Relaxed structures from a DFT study of the aqueous oxidation of the Si-H bond of Si(SiH3)(NH2)(OH)-H (a cluster model of silicon with nitrogen) by HO2⁻; 3 further explicit waters, multistep oxidation

They can include metastable forms and fragments. Learned potentials proposed many of the starting structures.

The reactants' complex (14 H, 1 N, 6 O and 2 Si atoms, charge -1, singlet), relaxed in B3LYP-D4 in a continuum of water:
23
pbc="F F F"
N 0.153 -0.398 1.857
Si -0.744 0.597 0.711
O -0.218 0.365 -0.79
Si -0.579 2.883 1.291
H -2.161 0.162 0.92
O 1.626 -1.369 -1.361
O 0.893 -2.604 -1.535
O 0.232 -3.036 1.018
O 0.619 2.414 -2.245
O -1.546 -1.32 -2.417
H -0.254 -0.433 2.795
H 1.14 -0.15 1.963
H 0.9 -0.69 -1.136
H -1.038 3.135 2.69
H -1.39 3.77 0.408
H 0.832 3.361 1.21
H 0.668 -2.854 -0.592
H 0.208 -2.088 1.352
H 0.927 -3.47 1.536
H 1.452 2.694 -1.84
H 0.311 1.642 -1.683
H -0.857 -2.005 -2.322
H -1.175 -0.607 -1.832

The products' complex (14 H, 1 N, 6 O and 2 Si atoms, charge -1, singlet), relaxed in B3LYP-D4 in a continuum of water:
23
pbc="F F F"
N 0.775 1.548 0.03
Si -0.278 0.331 -0.677
O 0.355 -1.116 -0.444
Si -0.668 0.724 -2.97
H -1.818 0.615 1.003
O -1.767 0.603 0.015
O -1.795 0.602 2.781
O 1.326 -1.874 1.85
O 0.924 0.73 2.734
O 0.551 -2.844 -2.409
H 0.446 2.514 -0.025
H 0.921 1.106 1.81
H 1.117 -0.224 2.574
H -1.156 2.109 -3.24
H -1.677 -0.202 -3.563
H 0.581 0.556 -3.769
H 1.746 1.527 -0.289
H 0.932 -1.603 0.953
H 0.696 -2.509 2.222
H 0.483 -2.166 -1.664
H -0.81 0.681 2.885
H 1.275 -2.525 -2.967
H -2.157 1.418 3.159

An intermediate (14 H, 1 N, 6 O and 2 Si atoms, charge -1, singlet), relaxed in B3LYP-D4 in a continuum of water:
23
pbc="F F F"
N 1.851 -1.656 -0.542
Si 0.264 -0.464 0.445
O 0.518 0.707 -0.636
Si -1.166 -2.247 -0.143
H 1.155 -0.65 1.632
O -0.87 0.354 1.602
O -2.097 0.806 0.961
O 0.065 2.718 2.638
O -0.748 2.906 -0.193
O 0.39 0.099 -3.173
H 1.67 -1.846 -1.532
H 2.704 -1.091 -0.508
H -0.408 3.185 0.677
H -2.554 -2.172 0.396
H -0.61 -3.554 0.322
H -1.292 -2.373 -1.627
H 2.067 -2.55 -0.092
H -0.219 1.82 2.331
H 1.025 2.648 2.748
H 0.435 0.321 -2.185
H -0.191 2.076 -0.41
H -0.191 -0.675 -3.222
H -1.797 1.638 0.51

An intermediate (14 H, 1 N, 6 O and 2 Si atoms, charge -1, singlet), relaxed in B3LYP-D4 in a continuum of water:
23
pbc="F F F"
N -0.071 -0.197 -2.532
Si -0.865 0.526 -0.716
O 0.605 0.066 -0.071
Si -1.116 2.621 -1.785
H -1.872 -0.554 -0.893
O -1.799 0.246 1.796
O -1.599 1.233 0.73
O 1.525 -2.555 -0.017
O 0.642 0.036 2.517
O 1.74 -2.303 2.776
H 0.791 0.273 -2.827
H -0.73 -0.139 -3.315
H 0.684 0.142 0.944
H -2.193 2.547 -2.815
H 0.133 2.992 -2.513
H -1.453 3.753 -0.879
H 0.162 -1.189 -2.42
H 1.624 -2.598 0.961
H 1.121 -2.848 3.285
H -0.851 0.178 2.194
H 1.019 0.789 2.994
H 1.317 -1.376 2.743
H 1.188 -1.641 -0.158

An intermediate (14 H, 1 N, 6 O and 2 Si atoms, charge -1, singlet), relaxed in B3LYP-D4 in a continuum of water:
23
pbc="F F F"
N 0.024 0.684 0.943
Si -0.566 -0.552 -0.178
O -0.076 -1.918 0.871
Si -2.851 -1.154 -0.137
H 0.327 -1.101 -1.243
O -0.823 0.739 -1.516
O -1.67 1.86 -1.127
O 2.703 0.933 0.377
O 2.679 -1.847 1.119
O 1.625 1.883 -2.107
H -0.381 1.612 0.825
H -0.007 0.436 1.932
H -0.476 -1.932 1.754
H -3.363 -1.33 1.257
H -3.064 -2.472 -0.81
H -3.793 -0.205 -0.808
H -2.541 1.599 -1.476
H 1.729 0.896 0.639
H 3.11 1.569 0.983
H 2.85 -0.91 0.89
H 1.695 -1.921 1.057
H 2.136 1.633 -1.311
H 0.733 1.496 -1.933
